Relaxed point defects in AlIn4N5 (C2221)

Each is one defect in a periodic cell, named by the atoms that it adds and removes. Nearby atoms may have rearranged, and its site needn't be the most stable one. Unless it was free, the lattice is the bulk crystal's, which may come from another functional.

One N vacancy (Al10In40N49), relaxed in r2SCAN:
99
Lattice="4.8859 0 9.7153 9.7717 0 -4.8577 7.3288 12.1346 24.2883" pbc="T T T"
N 8.766 0.003 -2.428
N 5.887 0.012 -0.002
N 10.786 0.007 -0.006
Al 4.877 1.104 1.216
Al 9.776 1.101 1.214
N 6.013 2.197 2.29
N 10.906 2.197 2.303
N 3.873 0.002 2.427
N 8.763 0.007 2.427
In 2.447 1.108 3.639
In 7.326 1.105 3.639
In 12.217 1.103 3.641
In 9.768 3.465 3.645
N 5.894 0.008 4.86
N 10.787 0.006 4.858
N 3.756 2.199 4.986
N 8.637 2.195 4.991
N 13.539 2.205 4.992
Al 4.88 1.099 6.072
Al 9.772 1.099 6.071
Al 14.661 1.093 6.072
In 7.313 3.509 6.056
In 12.214 3.516 6.074
N 6.014 2.2 7.167
N 10.905 2.197 7.155
N 3.876 0.001 7.287
N 8.764 0 7.284
N 8.495 4.775 7.344
N 13.468 4.785 7.289
In 7.329 1.086 8.497
In 12.217 1.103 8.501
In 4.925 3.465 8.538
In 9.772 3.462 8.497
In 14.673 3.471 8.515
In 12.232 6.101 8.489
N 11.017 4.775 9.664
N 8.62 2.208 9.841
N 13.533 2.197 9.841
In 7.273 3.537 10.871
In 12.219 3.512 10.926
In 9.783 6.032 10.915
In 14.663 6.037 10.936
N 6.017 2.211 11.999
N 8.507 4.769 12.124
N 10.978 7.353 12.107
N 13.427 4.777 12.173
In 9.753 3.463 13.334
In 7.339 6.094 13.361
In 12.209 6.095 13.353
In 14.654 8.618 13.365
N 10.981 4.774 14.526
N 6.14 4.777 14.56
N 15.872 4.779 14.563
N 8.565 7.352 14.606
N 13.433 7.352 14.607
In 7.346 3.508 15.808
In 9.77 6.031 15.79
In 14.634 6.038 15.803
In 12.211 8.663 15.798
N 10.982 7.332 16.999
N 15.868 7.35 16.972
N 6.104 7.353 16.983
N 8.573 4.768 17.079
N 13.343 9.942 17.132
In 7.32 6.093 18.233
In 9.771 8.632 18.217
In 14.652 8.619 18.212
In 12.175 6.071 18.262
N 11.087 9.945 19.299
N 15.966 9.934 19.298
N 8.578 7.342 19.464
N 13.429 7.339 19.456
N 18.341 7.352 19.457
In 9.81 6.038 20.627
In 7.33 8.665 20.649
In 12.222 8.68 20.644
In 17.102 8.664 20.642
In 9.771 11.034 20.641
In 14.661 11.032 20.644
N 10.996 7.351 21.823
N 8.461 9.939 21.988
N 13.35 9.943 21.992
N 18.23 9.935 21.992
In 9.773 8.624 23.072
In 14.661 8.623 23.074
Al 7.327 11.034 23.073
Al 12.216 11.039 23.073
Al 17.103 11.036 23.076
N 11.088 9.937 24.156
N 15.97 9.939 24.166
N 8.337 12.131 24.289
In 12.215 8.666 25.506
In 9.771 11.024 25.504
In 14.654 11.04 25.501
In 19.544 11.031 25.5
N 13.345 9.945 26.847
Al 12.214 11.04 27.933
Al 17.102 11.044 27.93
N 11.089 9.935 29.017
